Relaxed structures: In0.75Ga0.25As/Al0.9375Ga0.0625As0.3125Sb0.6875 on AlAs0.25Sb0.75(001)

Each layer is strained to the substrate's lattice, and an alloy is one quasirandom cell.

Bulk Al0.9375Ga0.0625As0.3125Sb0.6875, strained in its (001) plane (15 Al, 5 As, 1 Ga and 11 Sb atoms), relaxed in r2SCAN+rVV10:
32
Lattice="8.5419 0 0 0 8.5419 0 0 0 11.9349" pbc="T T T"
Al 4.264 0.011 0.77
Al 4.146 4.255 0.845
Al 0.008 8.539 0.797
Al 0.132 4.271 0.867
Sb 2.152 0.01 2.333
Sb 6.389 0.019 2.325
As 2.156 4.247 2.339
Sb 6.393 4.252 2.314
Al 2.233 6.303 3.743
Al 2.146 2.224 3.819
Al 6.4 2.128 3.922
Al 6.29 6.414 3.85
As 0.036 2.127 5.208
As 4.236 2.135 5.22
Sb 0.029 6.408 5.225
As 4.223 6.408 5.235
Al 4.256 4.262 6.542
Al 4.159 0.014 6.608
Al 0.004 4.156 6.618
Al 0.117 0.107 6.683
As 2.154 0.032 8.108
Sb 6.393 0.017 8.113
Sb 2.149 4.256 8.13
Sb 6.383 4.255 8.114
Al 2.135 6.525 9.547
Ga 2.157 2.048 9.585
Al 6.396 2.148 9.689
Al 6.409 6.395 9.667
Sb 0.048 2.141 11.186
Sb 4.232 2.142 11.185
Sb 0.043 6.399 11.187
Sb 4.231 6.397 11.182

A superlattice of the two layers (23 Al, 33 As, 6 Ga, 19 In and 15 Sb atoms), relaxed in r2SCAN:
96
Lattice="8.5419 0 0 0 8.5419 0 0 0 35.6322" pbc="T T T"
In 4.242 0.006 0.564
Ga 4.265 4.261 0.636
In 0.028 0.089 0.697
In 0.002 4.196 0.766
As 6.359 0.015 2.13
As 2.277 4.265 2.132
As 6.26 4.255 2.111
As 2.184 0.006 2.194
In 6.308 2.137 3.678
In 2.229 2.15 3.7
In 2.207 6.392 3.713
In 6.337 6.403 3.653
As 8.533 2.142 5.082
As 8.518 6.403 5.126
As 4.276 2.13 5.349
As 4.302 6.411 5.348
In 8.512 0.024 6.642
In 8.512 4.251 6.63
Ga 4.285 0.012 6.691
Ga 4.289 4.257 6.675
As 2.222 4.273 8.024
As 6.295 0.097 8.143
As 6.309 4.18 8.113
As 2.23 8.539 8.054
In 2.184 2.149 9.57
Ga 6.336 2.157 9.564
In 2.197 6.391 9.576
In 6.347 6.394 9.569
As 8.43 2.13 10.915
As 8.538 6.416 11.008
As 4.366 2.221 11.09
As 4.278 6.317 11.186
In 8.502 0.024 12.516
Ga 4.296 4.248 12.545
In 8.52 4.25 12.485
In 4.307 0.022 12.586
As 2.219 4.246 13.917
As 2.114 0.015 14.031
As 6.326 4.268 13.973
As 6.428 8.54 14.136
In 2.135 2.164 15.53
In 2.15 6.37 15.5
In 6.409 2.193 15.589
In 6.398 6.345 15.595
As 0.026 2.18 17.125
As 4.247 2.166 17.096
As 0.037 6.352 17.107
As 4.239 6.369 17.124
Al 4.258 0.017 18.343
Al 0.016 8.532 18.356
Al 4.178 4.245 18.471
Al 0.104 4.271 18.506
Sb 2.15 0.01 19.909
Sb 6.394 0.014 19.893
As 2.161 4.243 19.932
Sb 6.393 4.254 19.96
Al 2.236 6.303 21.329
Al 2.147 2.219 21.408
Al 6.403 2.109 21.519
Al 6.289 6.43 21.454
As 0.04 2.121 22.806
As 4.237 2.127 22.817
Sb 0.035 6.412 22.82
As 4.221 6.412 22.832
Al 4.258 4.26 24.14
Al 4.161 0.013 24.208
Al 0.007 4.155 24.212
Al 0.121 0.105 24.28
As 2.156 0.031 25.702
Sb 6.397 0.016 25.711
Sb 2.148 4.257 25.731
Sb 6.388 4.254 25.717
Al 2.137 6.533 27.147
Ga 2.158 2.04 27.182
Al 6.402 2.142 27.292
Al 6.415 6.399 27.271
Sb 0.054 2.122 28.795
Sb 4.232 2.131 28.782
Sb 0.049 6.42 28.794
Sb 4.231 6.409 28.78
Al 4.268 0.012 30.325
Al 0.147 4.272 30.373
Al 4.139 4.255 30.355
Al 0.011 8.541 30.384
Sb 6.401 4.25 31.782
Sb 2.174 0.012 31.92
Sb 6.374 0.024 31.912
As 2.156 4.248 31.855
Al 2.254 6.271 33.298
Al 2.153 2.259 33.38
Al 6.275 6.357 33.369
Al 6.397 2.19 33.454
As 0.023 2.178 34.716
Sb 0.013 6.38 34.711
As 4.254 2.268 34.768
As 4.245 6.273 34.779
